Relaxed crystal structures

NaYNH (P4/mmm), relaxed in HSE06:
{"group": "P4/mmm", "cell": {"a": 3.362, "c": 4.938}, "sites": [["Y", "1a", 0, 0, 0], ["Na", "1d", 0.5, 0.5, 0.5], ["H", "1b", 0, 0, 0.5], ["N", "1c", 0.5, 0.5, 0]]}

LiCrNH (P4/mmm), relaxed in r2SCAN:
{"group": "P4/mmm", "cell": {"a": 2.85, "c": 3.923}, "sites": [["Cr", "1a", 0, 0, 0], ["Li", "1d", 0.5, 0.5, 0.5], ["H", "1b", 0, 0, 0.5], ["N", "1c", 0.5, 0.5, 0]]}
